Relaxed surfaces of Be2GaCuTe4 (I-4)

Miller indices refer to the conventional cell with roughly a = 5.8 Å, c = 11.6 Å. A slab's termination, or an adsorbate's site, needn't be the most stable one. Unless it was free, the lattice is the bulk crystal's, which may come from another functional.

A (111) slab (12 Be, 6 Cu, 6 Ga and 24 Te atoms), relaxed in r2SCAN+rVV10 with the first 19 atoms held:
48
Lattice="8.2251 0 0 -4.1126 12.2994 0 0 0 25.4762" pbc="T T F"
Be 2.056 2.043 10.595
Cu 6.169 2.043 10.595
Te 1.948 9.54 11.006
Te -1.948 9.498 11.124
Be 0 10.924 11.563
Ga 4.113 10.924 11.563
Te 4.175 6.216 11.96
Te -0.063 6.144 12.164
Be -2.056 7.506 12.532
Cu 2.056 7.506 12.532
Te 1.948 2.702 12.944
Te 6.277 2.661 13.062
Be 0 4.087 13.501
Ga 4.113 4.087 13.501
Te 0.063 11.678 13.898
Te 4.05 11.606 14.102
Cu 2.056 0.668 14.47
Be 6.169 0.668 14.47
Te -2.165 8.165 14.882
Te -2.171 10.84 6.894
Te 2.162 10.733 7.12
Te 0.099 7.443 8.003
Te 4.051 7.348 8.146
Ga -0.066 11.652 8.063
Be 4.17 11.681 8.068
Cu -2.038 8.809 8.609
Be 2.114 8.767 8.694
Te 6.07 4.013 8.95
Te 2.157 3.954 9.087
Ga -0.026 5.383 9.601
Be 4.138 5.405 9.597
Te 0.054 0.741 10.021
Te 4.065 0.673 10.272
Te 2.175 8.148 15
Ga -0.006 9.565 15.493
Be 4.135 9.574 15.543
Be 1.989 5.964 15.846
Te 0.067 4.662 15.897
Cu 6.175 5.925 15.89
Te 4.006 4.707 16.129
Te 6.054 1.369 16.813
Be 3.941 2.365 16.759
Te 1.914 1.281 17.022
Be -2.045 11.338 17.7
Cu 2.139 11.339 17.674
Te 4.228 9.981 17.908
Te -0.05 10.083 18.026
Ga -0.152 2.956 18.269

A (111) slab (12 Be, 6 Cu, 6 Ga and 24 Te atoms), relaxed in r2SCAN+rVV10 with the first 19 atoms held:
48
Lattice="8.2251 0 0 -4.1126 12.2994 0 0 0 25.4762" pbc="T T F"
Be 2.056 2.043 10.595
Cu 6.169 2.043 10.595
Te 1.948 9.54 11.006
Te -1.948 9.498 11.124
Be 0 10.924 11.563
Ga 4.113 10.924 11.563
Te 4.175 6.216 11.96
Te -0.063 6.144 12.164
Be -2.056 7.506 12.532
Cu 2.056 7.506 12.532
Te 1.948 2.702 12.944
Te 6.277 2.661 13.062
Be 0 4.087 13.501
Ga 4.113 4.087 13.501
Te 0.063 11.678 13.898
Te 4.05 11.606 14.102
Cu 2.056 0.668 14.47
Be 6.169 0.668 14.47
Te -2.165 8.165 14.882
Te -2.191 10.871 6.881
Te 2.164 10.738 7.114
Te 0.092 7.508 8.057
Ga -0.074 11.633 8.057
Be 4.159 11.693 8.072
Te 4.091 7.438 8.285
Cu -2.024 8.862 8.61
Be 2.097 8.74 8.674
Te 6.068 4.028 8.968
Te 2.159 3.967 9.086
Ga -0.02 5.397 9.596
Be 4.136 5.397 9.605
Te 0.056 0.746 10.025
Te 4.062 0.673 10.262
Te 2.182 8.146 14.999
Ga -0.001 9.558 15.496
Be 4.135 9.573 15.541
Be 1.999 5.961 15.848
Te 0.072 4.667 15.898
Cu 6.176 5.919 15.885
Te 4.013 4.701 16.131
Te 6.076 1.361 16.807
Be 3.957 2.356 16.762
Te 1.928 1.28 17.018
Be -2.054 11.328 17.695
Cu 2.076 11.32 17.681
Te 4.209 10.035 17.895
Te -0.076 10.066 18.031
Ga -0.138 2.938 18.246

A (121) slab (10 Be, 5 Cu, 5 Ga and 20 Te atoms), relaxed in r2SCAN+rVV10 with the first 15 atoms held:
40
Lattice="7.1066 0 0 0.0332 10.8699 0 0 0 26.7224" pbc="T T F"
Te 3.58 9.43 11.099
Cu 1.207 8.543 11.344
Te 2.469 2.367 11.579
Ga 7.107 1.556 11.979
Te 1.127 6.149 12.206
Be 5.933 5.439 12.613
Te 7.103 10.017 13.031
Be 4.76 9.321 13.248
Te 5.927 3.221 13.637
Cu 3.553 2.334 13.882
Te 4.849 7.028 14.117
Ga 2.38 6.217 14.517
Te 3.507 10.81 14.744
Be 1.207 10.099 15.151
Te 2.344 3.807 15.569
Te 3.354 8.208 7.212
Te 2.452 0.43 7.854
Be 1.557 6.984 8.123
Te 1.484 4.647 8.325
Be 0.401 10.787 8.765
Te 7.102 8.492 9.054
Cu 6.382 3.984 9.246
Ga 4.629 7.749 9.441
Te 5.894 1.512 9.605
Be 3.536 0.733 10.01
Te 4.69 5.344 10.473
Be 2.31 4.639 10.613
Be 7.089 3.137 15.762
Te 1.181 7.882 16.175
Cu 5.843 7.106 16.492
Te 7.095 0.799 16.6
Ga 4.622 10.849 17.146
Te 5.901 4.663 17.231
Be 3.653 3.893 17.737
Be 2.79 7.42 17.898
Te 4.794 8.546 18.331
Cu 1.378 1.521 18.513
Te 3.791 1.742 18.899
Ga 0.641 3.723 19.008
Te 2.639 5.512 19.3

A (111) slab (12 Be, 6 Cu, 6 Ga and 24 Te atoms), relaxed in r2SCAN+rVV10 with the first 19 atoms held:
48
Lattice="8.2251 0 0 -4.1126 12.2994 0 0 0 25.4909" pbc="T T F"
Be 0 6.837 10.609
Ga 4.113 6.837 10.609
Te 4.175 2.129 11.006
Te -0.063 2.057 11.21
Cu 2.056 3.419 11.578
Be 6.169 3.419 11.578
Te -2.165 10.915 11.99
Te 2.165 10.873 12.108
Be 0 0 12.547
Ga 4.113 0 12.547
Te 0.063 7.591 12.944
Te 4.05 7.519 13.148
Cu -2.056 8.881 13.516
Be 2.056 8.881 13.516
Te 6.061 4.078 13.927
Te 2.165 4.036 14.045
Ga 0 5.462 14.485
Be 4.113 5.462 14.485
Te 0.063 0.754 14.882
Te 0.103 3.293 7.054
Te 4.043 3.195 7.182
Te 1.942 12.159 8.03
Be 2.08 4.107 8.094
Cu 6.191 4.142 8.053
Te -1.947 12.11 8.145
Be 4.117 1.247 8.65
Ga -0.011 1.206 8.653
Te 4.213 8.888 9.026
Te -0.077 8.778 9.185
Be -2.007 10.202 9.647
Cu 2.051 10.166 9.617
Te 1.952 5.455 10.056
Te 6.278 5.401 10.204
Te 4.08 0.629 15.117
Be 2.027 1.976 15.409
Cu 6.165 2.151 15.671
Te 2.099 9.64 15.876
Be -0.03 10.62 15.857
Te -2.076 9.528 16.089
Be -1.927 7.312 16.77
Cu 2.107 7.347 16.768
Te 4.275 6.105 16.883
Te 0.035 6.036 17.127
Ga 4.069 11.383 17.222
Ga 4.55 3.515 17.254
Be 0.167 3.724 17.702
Te 2.199 2.465 17.843
Te 6.584 2.337 18.286

A (323) slab (14 Be, 7 Cu, 7 Ga and 28 Te atoms), relaxed in r2SCAN+rVV10 with the first 21 atoms held:
56
Lattice="10.8699 0 0 -4.6244 12.1162 0 0 0 24.5472" pbc="T T F"
Ga 9.314 0.802 10.347
Te 6.235 4.385 10.44
Be 5.435 2.094 10.719
Te 2.211 5.745 10.926
Be 1.556 3.386 11.091
Te -1.511 7.089 11.403
Cu 8.547 4.678 11.463
Te 5.534 8.44 11.596
Ga 4.668 5.969 11.835
Te 1.588 9.552 11.928
Be 0.789 7.261 12.207
Te -2.435 10.912 12.414
Be -3.09 8.553 12.579
Te 9.338 0.14 12.891
Cu 3.901 9.845 12.952
Te 5.513 1.491 13.084
Ga 0.022 11.137 13.324
Te 1.567 2.603 13.417
Be 0.767 0.312 13.696
Te 8.413 3.963 13.903
Be 7.758 1.604 14.068
Te 4.204 5.192 6.85
Te -0.042 6.461 7.247
Te 6.92 7.682 7.861
Ga 2.471 3.751 8.046
Be 0.309 4.431 8.25
Te 3.121 8.937 8.302
Be 5.871 5.636 8.412
Cu 2.323 6.429 8.373
Te -0.633 10.313 8.553
Ga -1.523 7.902 8.879
Te 6.176 11.355 8.903
Be 5.378 9.063 9.224
Te 6.876 0.663 9.35
Be 1.615 10.367 9.57
Te 3.116 1.933 9.902
Cu -2.355 11.574 9.926
Te -0.672 3.307 10.126
Te 4.657 5.27 14.422
Cu 3.83 2.738 14.587
Be 6.998 5.698 14.636
Te 0.87 6.643 14.598
Ga 0.043 4.096 14.892
Be 3.172 7.078 14.998
Te 7.699 7.885 14.959
Cu -0.769 8.347 15.375
Te 3.876 9.235 15.516
Te 0.04 10.649 15.963
Te -3.806 11.676 16.01
Be 2.425 11.016 16.071
Be 3.022 0.278 16.379
Te 7.662 1.113 16.469
Cu 10.142 1.415 16.723
Te 3.393 2.469 17.09
Ga 6.299 9.135 17.17
Te 0.657 3.376 17.366

A (231) slab (14 Be, 7 Cu, 7 Ga and 28 Te atoms), relaxed in r2SCAN+rVV10 with the first 19 atoms held:
56
Lattice="7.1066 0 0 -2.3135 17.2667 0 0 0 25.1564" pbc="T T F"
Be 3.586 11.242 10.837
Te 2.469 1.841 10.961
Ga 0 0.98 11.236
Te 3.58 8.898 11.523
Cu 1.207 7.984 11.636
Te 4.757 15.709 11.923
Be 2.413 14.989 12.035
Te 1.127 5.49 12.136
Be 5.933 4.727 12.434
Te 2.502 12.593 12.558
Ga 0.033 11.731 12.834
Te 5.927 2.383 13.121
Cu 3.553 1.469 13.233
Te -0.003 9.194 13.521
Be 4.76 8.474 13.633
Te 1.161 16.241 13.734
Be -1.14 15.479 14.032
Te 4.849 6.078 14.156
Ga 2.38 5.216 14.432
Te 2.329 0.792 7.08
Te 3.54 7.917 7.296
Te 4.915 14.81 7.488
Be -1.966 17.15 7.838
Te 1.374 4.502 8.123
Be 1.661 6.85 8.12
Te 2.526 11.411 8.576
Ga 2.798 14.004 8.631
Te 5.813 1.255 8.939
Cu 6.291 3.731 8.923
Be 3.468 0.51 9.137
Te 0.102 8.286 9.31
Be 0.401 10.638 9.363
Ga 4.663 7.522 9.547
Cu -1.284 14.517 9.896
Te 1.144 15.437 9.969
Be 2.312 4.233 10.338
Te 4.684 4.991 10.337
Te -1.192 12.011 10.502
Te -1.147 13.112 14.74
Cu 3.521 12.18 14.927
Te 2.381 2.678 15.14
Be -0.018 2.022 15.285
Te 3.529 9.646 15.338
Be 1.192 8.932 15.644
Te 4.77 16.827 15.641
Cu 6.332 5.365 16.015
Ga 2.3 15.888 16.109
Te 1.378 6.597 16.395
Be 0.522 12.352 16.356
Be 4.016 2.156 16.812
Te 2.512 13.44 16.938
Te 6.105 3.159 17.164
Te 0.243 10.291 17.429
Cu -0.66 16.93 17.361
Ga 4.502 10.517 17.852
Te 3.877 0.15 18.125

A (231) slab (14 Be, 7 Cu, 7 Ga and 28 Te atoms), relaxed in r2SCAN+rVV10 with the first 19 atoms held:
56
Lattice="7.1066 0 0 -2.3135 17.2667 0 0 0 25.1564" pbc="T T F"
Be 3.586 11.242 10.837
Te 2.469 1.841 10.961
Ga 0 0.98 11.236
Te 3.58 8.898 11.523
Cu 1.207 7.984 11.636
Te 4.757 15.709 11.923
Be 2.413 14.989 12.035
Te 1.127 5.49 12.136
Be 5.933 4.727 12.434
Te 2.502 12.593 12.558
Ga 0.033 11.731 12.834
Te 5.927 2.383 13.121
Cu 3.553 1.469 13.233
Te -0.003 9.194 13.521
Be 4.76 8.474 13.633
Te 1.161 16.241 13.734
Be -1.14 15.479 14.032
Te 4.849 6.078 14.156
Ga 2.38 5.216 14.432
Te 2.34 0.77 7.078
Te 3.555 7.889 7.292
Te 4.915 14.794 7.484
Be -1.957 17.129 7.838
Te 1.368 4.514 8.145
Be 1.661 6.854 8.136
Te 2.525 11.41 8.586
Ga 2.797 14.003 8.636
Te 5.823 1.244 8.934
Cu 6.281 3.721 8.929
Be 3.471 0.506 9.144
Te 0.102 8.296 9.311
Be 0.397 10.644 9.372
Ga 4.668 7.52 9.549
Cu -1.286 14.522 9.895
Te 1.144 15.44 9.975
Te 4.683 4.992 10.345
Be 2.311 4.231 10.351
Te -1.195 12.018 10.509
Te -1.138 13.124 14.741
Cu 3.529 12.212 14.913
Te 2.35 2.674 15.135
Be -0.036 2.018 15.28
Te 3.499 9.683 15.29
Be 1.19 8.94 15.645
Te 4.76 16.827 15.638
Cu 6.342 5.387 16.034
Ga 2.298 15.889 16.107
Te 1.365 6.617 16.385
Be 0.523 12.375 16.358
Be 3.96 2.116 16.812
Te 2.521 13.442 16.94
Te 6.02 3.165 17.116
Te 0.238 10.31 17.436
Cu -0.672 16.903 17.358
Ga 4.52 10.541 17.728
Te 3.855 0.122 18.138

A (321) slab (14 Be, 7 Cu, 7 Ga and 28 Te atoms), relaxed in r2SCAN+rVV10 with the first 21 atoms held:
56
Lattice="7.1066 0 0 2.3135 17.2667 0 0 0 25.1984" pbc="T T F"
Te 5.907 3.63 10.648
Be 4.693 13.03 10.725
Te 2.35 13.72 10.958
Be 5.9 6.025 11.124
Te 3.599 6.839 11.212
Ga 2.314 16.287 11.524
Te 6.951 17.178 11.678
Cu 3.52 9.283 11.923
Te 8.253 10.145 12.246
Be 4.727 2.278 12.322
Te 2.383 2.968 12.556
Be 8.247 12.54 12.722
Te 5.946 13.354 12.81
Ga 2.347 5.535 13.121
Te 6.984 6.427 13.275
Cu 5.867 15.797 13.521
Te 3.493 16.659 13.844
Be 7.073 8.793 13.92
Te 4.73 9.483 14.154
Be 1.173 1.788 14.32
Te 5.979 2.603 14.408
Te 3.199 7.872 7.115
Te 4.511 0.739 7.587
Cu 5.406 7.361 7.884
Te 8.19 11.038 7.892
Te 2.089 4.261 8.179
Be 3.12 9.911 8.311
Be 6.547 0.391 8.486
Ga 4.155 3.04 8.842
Te 5.649 14.308 8.843
Be 2.46 6.552 9.028
Cu 7.859 13.194 9.132
Te 7.206 7.207 9.465
Be 5.956 16.528 9.509
Te 1.333 0.352 9.668
Ga 7.081 9.852 9.903
Te 4.578 10.657 10.054
Cu 1.294 2.889 10.218
Ga 4.757 12.048 14.805
Te 2.254 12.93 14.863
Cu 6.022 5.076 15.261
Te 3.579 5.917 15.396
Be 2.437 15.278 15.636
Ga 4.362 1.08 15.743
Te 7.104 15.857 15.809
Be 3.561 8.315 15.997
Te 8.319 9.09 16.022
Cu 7.832 11.55 16.27
Be 2.062 4.512 16.52
Te 2.16 2.118 16.568
Be 5.337 14.693 17.021
Te 5.681 12.357 17.207
Ga 6.664 7.513 17.288
Te 7.157 5.023 17.601
Te 3.423 15.725 17.699
Te 4.518 8.422 18.181

A (112) slab (8 Be, 4 Cu, 4 Ga and 16 Te atoms), relaxed in r2SCAN+rVV10 with the first 16 atoms held:
32
Lattice="7.1066 0 0 0 8.2251 0 0 0 25.2359" pbc="T T F"
Te 4.816 4.05 10.496
Te 1.167 6.277 10.484
Te 1.094 1.948 10.586
Te 4.69 0.063 10.672
Be 2.347 0 11.398
Be 5.9 2.056 11.398
Ga 2.347 4.113 11.398
Cu 5.9 6.169 11.398
Te 5.893 2.165 13.838
Te 2.436 8.163 13.85
Te 5.821 6.061 13.94
Te 2.31 4.175 14.026
Ga 7.073 0 14.752
Cu 3.52 2.056 14.752
Be 7.073 4.113 14.752
Be 3.52 6.169 14.752
Te 3.571 2.147 7.033
Te 3.485 6.057 7.116
Te 0.063 8.125 7.059
Te 7.031 4.179 7.186
Cu 1.196 2.058 7.982
Be 4.713 4.099 8.022
Ga 4.718 8.217 8.006
Be 1.221 6.122 8.064
Te 7.034 4.083 17.199
Te 3.63 6.274 17.199
Te 6.998 0.114 17.439
Be 4.584 0.163 17.417
Te 3.483 2.195 17.385
Be 1.157 2.124 17.454
Cu 1.18 6.2 17.467
Ga 4.77 4.284 19

A (112) slab (8 Be, 4 Cu, 4 Ga and 16 Te atoms), relaxed in r2SCAN+rVV10 with the first 16 atoms held:
32
Lattice="7.1066 0 0 0 8.2251 0 0 0 25.2359" pbc="T T F"
Te 4.816 4.05 10.496
Te 1.167 6.277 10.484
Te 1.094 1.948 10.586
Te 4.69 0.063 10.672
Be 2.347 0 11.398
Be 5.9 2.056 11.398
Ga 2.347 4.113 11.398
Cu 5.9 6.169 11.398
Te 5.893 2.165 13.838
Te 2.436 8.163 13.85
Te 5.821 6.061 13.94
Te 2.31 4.175 14.026
Ga 7.073 0 14.752
Cu 3.52 2.056 14.752
Be 7.073 4.113 14.752
Be 3.52 6.169 14.752
Te 3.615 2.14 7.035
Te 3.519 6.047 7.115
Te 0.121 8.126 7.115
Te 7.093 4.153 7.308
Cu 1.239 2.043 8.002
Be 4.736 4.093 8.027
Be 1.234 6.134 8.043
Ga 4.749 8.206 8.005
Te 7.028 4.084 17.201
Te 3.621 6.276 17.198
Te 6.994 0.119 17.436
Be 4.58 0.167 17.411
Te 3.48 2.2 17.383
Be 1.155 2.129 17.453
Cu 1.17 6.204 17.462
Ga 4.766 4.289 18.994

A (233) slab (14 Be, 7 Cu, 7 Ga and 28 Te atoms), relaxed in r2SCAN+rVV10 with the first 20 atoms held:
56
Lattice="10.8699 0 0 4.6244 12.1162 0 0 0 24.4339" pbc="T T F"
Be 1.534 3.563 10.479
Te 11.702 5.898 10.758
Cu 8.525 2.271 10.851
Te 7.631 4.641 11.108
Ga 4.646 0.98 11.224
Te 3.827 3.475 11.35
Be 5.392 11.804 11.596
Te 10.919 2.021 11.679
Be 12.382 10.512 11.968
Te 7.055 0.731 12.246
Cu 8.503 9.22 12.34
Te 7.609 11.59 12.596
Ga 4.624 7.928 12.712
Te 14.675 10.424 12.838
Be 11.615 6.637 13.084
Te 10.898 8.97 13.167
Be 7.736 5.345 13.456
Te 7.034 7.68 13.735
Cu 3.857 4.053 13.829
Te 2.963 6.422 14.085
Te 8.562 1.092 6.536
Te 8.749 4.987 7.36
Be 9.858 2.821 7.611
Te 6.063 4.136 7.719
Be 6.714 1.816 7.862
Te 1.298 3.12 8.057
Cu 2.311 0.873 8.457
Te 4.811 0.415 8.576
Ga 8.944 0.497 9.207
Be 10.095 10.329 9.174
Te 5.334 11.213 9.192
Be 6.139 9.025 9.542
Te 12.375 10.044 9.521
Ga 9.262 6.1 9.744
Te 8.491 8.669 9.75
Cu 13.166 7.7 9.867
Be 5.49 4.815 10.051
Te 4.729 7.188 10.104
Te 10.075 5.137 14.243
Ga 10.934 2.545 14.291
Be 6.998 1.418 14.637
Te 6.261 3.805 14.66
Be 3.092 0.26 14.97
Te 2.422 2.579 15.346
Cu 14.598 10.999 15.373
Te 9.173 1.294 15.717
Ga 10.766 9.775 15.713
Te 5.368 0.156 15.936
Be 3.36 7.698 16.07
Be 6.81 8.714 16.068
Te 6.167 10.999 16.207
Cu 9.301 6.304 16.275
Ga 7.044 5.552 16.572
Te 13.104 9.551 16.899
Te 8.961 8.543 17.226
Te 5.274 7.319 17.434

A (231) slab (28 Be, 14 Cu, 14 Ga and 56 Te atoms), relaxed in r2SCAN+rVV10 with the first 42 atoms held:
112
Lattice="14.2131 0 0 -2.3135 17.2667 0 0 0 25.4438" pbc="T T F"
Be 4.76 8.474 10.725
Be 11.866 8.474 10.725
Te 1.161 16.241 10.826
Te 8.267 16.241 10.826
Be -1.14 15.479 11.124
Be 5.966 15.479 11.124
Te 4.849 6.078 11.248
Te 11.955 6.078 11.248
Ga 2.38 5.216 11.524
Ga 9.486 5.216 11.524
Te -1.147 13.135 11.81
Te 5.96 13.135 11.81
Cu 3.586 12.221 11.923
Cu 10.693 12.221 11.923
Te 2.344 2.679 12.21
Te 9.45 2.679 12.21
Be 0 1.959 12.322
Be 7.107 1.959 12.322
Te 3.507 9.726 12.423
Te 10.614 9.726 12.423
Be 1.207 8.964 12.722
Be 8.313 8.964 12.722
Te -2.225 16.83 12.846
Te 4.882 16.83 12.846
Ga 2.413 15.968 13.121
Ga 9.52 15.968 13.121
Te 1.2 6.62 13.408
Te 8.307 6.62 13.408
Cu 5.933 5.706 13.521
Cu 13.04 5.706 13.521
Te 2.377 13.431 13.808
Te 9.483 13.431 13.808
Be 0.033 12.711 13.92
Be 7.14 12.711 13.92
Te 5.854 3.212 14.021
Te 12.961 3.212 14.021
Be 3.553 2.449 14.32
Be 10.66 2.449 14.32
Te 0.122 10.315 14.443
Te 7.229 10.315 14.443
Ga 4.76 9.453 14.719
Ga 11.866 9.453 14.719
Te 4.752 4.9 7.329
Te 11.884 4.984 7.332
Te 6.128 11.672 7.451
Te -1.144 12.135 7.573
Te 9.72 1.813 7.717
Te 2.493 1.736 7.772
Cu 5.763 14.006 7.837
Be 2.746 4.075 8.114
Be 9.881 4.163 8.098
Be 4.041 11.024 8.409
Be 11.19 11.075 8.422
Te 3.799 8.714 8.485
Te 10.923 8.746 8.478
Ga 0.363 0.97 8.911
Ga 7.572 1.209 8.853
Te 11.991 15.646 8.876
Te 4.742 15.853 8.992
Te 1.11 5.46 9.213
Te 8.211 5.483 9.213
Cu 1.582 7.931 9.216
Cu 8.718 7.954 9.216
Be 12.97 4.747 9.424
Be 5.844 4.763 9.418
Te 2.517 12.51 9.561
Te 9.615 12.535 9.579
Be 2.666 14.843 9.672
Be 9.873 14.886 9.678
Ga -0.059 11.75 9.837
Ga 7.116 11.727 9.903
Cu 3.401 1.484 10.184
Cu 10.503 1.489 10.178
Te 5.833 2.415 10.266
Te 12.938 2.403 10.26
Te -0.002 9.221 10.628
Te 7.105 9.2 10.64
Te 3.549 0.079 15.019
Te 10.656 0.085 15.024
Cu -1.203 16.425 15.209
Cu 5.906 16.429 15.218
Te 4.721 6.935 15.37
Te 11.848 6.914 15.417
Be 2.369 6.166 15.584
Be 9.455 6.239 15.573
Te -1.236 13.878 15.592
Te 5.903 13.892 15.616
Te 9.459 3.789 15.94
Be 3.561 13.193 15.944
Be 10.648 13.17 15.958
Te 2.575 3.762 16.105
Ga 0.094 2.917 16.318
Cu 8.702 9.588 16.323
Cu 1.645 9.659 16.292
Ga 6.966 2.887 16.404
Be 2.903 16.615 16.644
Be 10.022 16.609 16.641
Te 3.795 10.846 16.704
Te 10.861 10.813 16.704
Be 6.333 6.377 17.008
Be -0.708 6.385 17.06
Te 0.113 0.438 17.203
Te 7.208 0.428 17.217
Te 1.363 7.42 17.393
Te 8.44 7.354 17.453
Cu 11.184 3.908 17.612
Te 2.608 14.557 17.727
Te 9.716 14.553 17.718
Ga -0.249 14.858 18.03
Te 5.957 4.405 18.203
Ga 6.843 14.763 18.174
Te 13.422 4.368 18.348

A (231) slab (28 Be, 14 Cu, 14 Ga and 56 Te atoms), relaxed in r2SCAN+rVV10 with the first 42 atoms held:
112
Lattice="14.2131 0 0 -2.3135 17.2667 0 0 0 25.4438" pbc="T T F"
Be 4.76 8.474 10.725
Be 11.866 8.474 10.725
Te 1.161 16.241 10.826
Te 8.267 16.241 10.826
Be -1.14 15.479 11.124
Be 5.966 15.479 11.124
Te 4.849 6.078 11.248
Te 11.955 6.078 11.248
Ga 2.38 5.216 11.524
Ga 9.486 5.216 11.524
Te -1.147 13.135 11.81
Te 5.96 13.135 11.81
Cu 3.586 12.221 11.923
Cu 10.693 12.221 11.923
Te 2.344 2.679 12.21
Te 9.45 2.679 12.21
Be 0 1.959 12.322
Be 7.107 1.959 12.322
Te 3.507 9.726 12.423
Te 10.614 9.726 12.423
Be 1.207 8.964 12.722
Be 8.313 8.964 12.722
Te -2.225 16.83 12.846
Te 4.882 16.83 12.846
Ga 2.413 15.968 13.121
Ga 9.52 15.968 13.121
Te 1.2 6.62 13.408
Te 8.307 6.62 13.408
Cu 5.933 5.706 13.521
Cu 13.04 5.706 13.521
Te 2.377 13.431 13.808
Te 9.483 13.431 13.808
Be 0.033 12.711 13.92
Be 7.14 12.711 13.92
Te 5.854 3.212 14.021
Te 12.961 3.212 14.021
Be 3.553 2.449 14.32
Be 10.66 2.449 14.32
Te 0.122 10.315 14.443
Te 7.229 10.315 14.443
Ga 4.76 9.453 14.719
Ga 11.866 9.453 14.719
Te 4.762 4.886 7.325
Te 11.91 4.934 7.323
Te 6.122 11.672 7.459
Te -1.137 12.132 7.579
Te 9.726 1.81 7.711
Te 2.495 1.728 7.77
Cu 5.764 14.006 7.85
Be 2.756 4.065 8.11
Be 9.894 4.156 8.095
Be 4.039 11.022 8.425
Be 11.191 11.077 8.436
Te 3.801 8.715 8.487
Te 10.94 8.756 8.48
Ga 0.363 0.974 8.91
Ga 7.581 1.219 8.86
Te 11.989 15.649 8.89
Te 4.744 15.859 8.998
Te 1.119 5.449 9.212
Te 8.224 5.481 9.208
Cu 1.583 7.923 9.224
Cu 8.731 7.953 9.214
Be 12.972 4.741 9.432
Be 5.851 4.767 9.416
Te 2.514 12.514 9.566
Te 9.609 12.54 9.583
Be 2.678 14.838 9.682
Be 9.87 14.882 9.681
Ga -0.06 11.738 9.838
Ga 7.114 11.717 9.907
Cu 3.408 1.488 10.181
Cu 10.496 1.493 10.175
Te 5.839 2.425 10.272
Te 12.941 2.399 10.272
Te -0.003 9.217 10.634
Te 7.109 9.193 10.638
Te 10.652 0.088 15.019
Te 3.691 0.123 15.054
Cu -1.142 16.355 15.189
Cu 5.878 16.449 15.237
Te 4.706 6.933 15.384
Te 11.835 6.911 15.429
Be 2.36 6.138 15.578
Be 9.446 6.263 15.575
Te -1.391 13.697 15.614
Te 5.91 13.917 15.62
Te 9.45 3.815 15.916
Be 3.646 13.126 15.873
Te 2.568 3.727 16.113
Be 10.351 13.1 16.061
Ga 0.094 2.871 16.302
Cu 8.655 9.531 16.339
Cu 1.595 9.581 16.326
Ga 6.974 2.95 16.411
Be 3.166 16.705 16.622
Te 10.786 10.798 16.711
Te 3.705 10.855 16.679
Ga 0.345 15.173 16.666
Be 9.977 16.585 16.66
Be 6.296 6.335 17.05
Be -0.759 6.278 17.087
Te 0.127 0.37 17.19
Te 7.379 0.526 17.283
Te 1.285 7.35 17.371
Te 8.391 7.321 17.459
Cu 11.145 3.814 17.614
Te 2.584 14.677 17.736
Te 9.597 14.566 17.793
Te 5.833 4.355 18.203
Ga 6.744 14.737 18.211
Te 13.378 4.251 18.361

A (321) slab (28 Be, 14 Cu, 14 Ga and 56 Te atoms), relaxed in r2SCAN+rVV10 with the first 44 atoms held:
112
Lattice="14.2131 0 0 2.3135 17.2667 0 0 0 25.4438" pbc="T T F"
Cu 3.52 9.283 10.725
Cu 10.627 9.283 10.725
Te 8.253 10.145 11.048
Te 15.36 10.145 11.048
Be 4.727 2.278 11.124
Be 11.833 2.278 11.124
Te 2.383 2.968 11.358
Te 9.49 2.968 11.358
Be 8.247 12.54 11.524
Be 15.353 12.54 11.524
Te 5.946 13.354 11.612
Te 13.052 13.354 11.612
Ga 2.347 5.535 11.923
Ga 9.453 5.535 11.923
Te 6.984 6.427 12.077
Te 14.091 6.427 12.077
Cu 5.867 15.797 12.322
Cu 12.973 15.797 12.322
Te 3.493 16.659 12.645
Te 10.6 16.659 12.645
Be 7.073 8.793 12.722
Be 14.18 8.793 12.722
Te 4.73 9.483 12.956
Te 11.836 9.483 12.956
Be 1.173 1.788 13.121
Be 8.28 1.788 13.121
Te 5.979 2.603 13.21
Te 13.086 2.603 13.21
Ga 4.693 12.05 13.521
Ga 11.8 12.05 13.521
Te 2.225 12.941 13.675
Te 9.331 12.941 13.675
Cu 5.9 5.046 13.92
Cu 13.007 5.046 13.92
Te 3.527 5.908 14.243
Te 10.633 5.908 14.243
Be 2.314 15.308 14.32
Be 9.42 15.308 14.32
Te 7.077 15.998 14.553
Te 14.183 15.998 14.553
Be 3.52 8.303 14.719
Be 10.627 8.303 14.719
Te 8.326 9.117 14.807
Te 15.432 9.117 14.807
Te 2.144 4.136 7.026
Te 12.644 14.343 7.545
Te 5.563 14.508 7.525
Te 10.217 3.95 7.602
Ga 3.929 2.094 7.666
Te 7.119 6.995 8.033
Te 14.115 7.118 8.043
Te 1.059 0.361 8.342
Te 8.263 0.351 8.314
Cu 14.856 13.848 8.311
Cu 7.749 13.922 8.296
Be 2.044 5.996 8.38
Be 9.27 5.912 8.492
Be 5.582 16.721 8.509
Te 4.577 10.636 8.682
Te 11.588 10.655 8.692
Be 12.56 16.396 8.707
Cu 1.221 2.829 9.028
Cu 8.415 2.859 9.054
Ga 6.707 9.349 9.115
Ga 13.718 9.412 9.171
Te 12.729 3.61 9.261
Te 5.897 3.516 9.353
Be 4.891 13.027 9.372
Be 11.912 12.974 9.426
Te 2.486 13.671 9.838
Be 5.879 5.86 9.886
Be 12.971 5.945 9.909
Te 9.558 13.718 9.864
Te 3.599 6.813 9.998
Te 10.723 6.874 10.085
Ga 2.335 16.302 10.292
Ga 9.455 16.376 10.273
Te 6.933 17.169 10.49
Te 14.048 17.159 10.451
Ga 4.788 1.311 15.201
Ga 11.826 1.325 15.177
Te 2.25 2.106 15.301
Te 9.361 2.236 15.266
Cu 8.483 11.554 15.664
Cu 15.59 11.597 15.672
Te 6.025 12.317 15.735
Be 12.601 14.734 15.809
Te 13.024 12.393 15.862
Be 2.449 4.567 16.05
Be 9.589 4.596 16.054
Te 7.124 5.214 16.227
Te 14.228 5.151 16.212
Ga 6.653 7.726 16.229
Ga 13.756 7.661 16.18
Be 6.044 14.661 16.258
Te 3.668 15.335 16.5
Te 10.518 15.574 16.503
Cu 7.861 0.803 16.625
Cu 0.806 0.547 16.668
Be 11.305 11.122 16.929
Be 4.29 11.184 16.874
Te 11.537 8.698 17
Te 4.389 8.751 17.021
Be 12.519 3.912 17.421
Be 5.403 3.988 17.408
Ga 8.285 14.078 17.39
Te 12.881 1.542 17.535
Te 5.724 1.631 17.595
Te 2.613 12.602 17.655
Te 10.594 4.887 18.142
Te 3.474 5.001 18.099
Te 9.351 11.679 18.075
